Relaxed point defects in FeNiSi2 (P21)

Each is one defect in a periodic cell, named by the atoms that it adds and removes. Nearby atoms may have rearranged, and its site needn't be the most stable one. Unless it was free, the lattice is the bulk crystal's, which may come from another functional.

One interstitial H atom (Fe8HNi8Si16), relaxed in r2SCAN with the lattice free:
33
Lattice="-8.7828 0.0075 -8.8314 -13.1711 -4.4349 -13.2463 17.5255 -0.0165 26.5034" pbc="T T T"
Si -14.69 -3.749 -12.903
Si -12.516 -2.938 -11.544
Fe -12.544 -3.804 -9.372
Si -10.293 -3.759 -8.485
Fe -9.454 -1.578 -8.348
Si -8.127 -2.941 -7.11
Ni -7.229 -0.65 -7.109
Fe -8.146 -3.799 -4.965
Si -7.265 -1.572 -4.865
Fe -5.058 -1.575 -3.946
Ni -2.83 -0.657 -2.694
Ni -5.978 -2.872 -1.81
Si -2.908 -1.546 -0.413
Si -6 -3.717 0.325
Si -3.721 -2.866 1.768
Ni -1.577 -2.874 2.631
Si -0.692 -0.718 2.608
Fe -3.778 -3.805 3.864
Si -1.538 -3.785 4.761
Fe -0.68 -1.576 4.895
Si 0.636 -2.951 6.134
Ni 1.555 -0.653 6.153
Si 3.712 -0.732 7.037
Fe 0.601 -3.797 8.278
Si 1.457 -1.542 8.412
Fe 3.705 -1.592 9.308
Ni 5.928 -0.646 10.559
Ni 2.799 -2.907 11.429
Si 5.858 -1.538 12.831
H 8.903 -0.204 14.054
Ni 7.161 -2.898 15.864
Si 8.031 -0.757 15.936
Si 12.454 -0.732 20.286
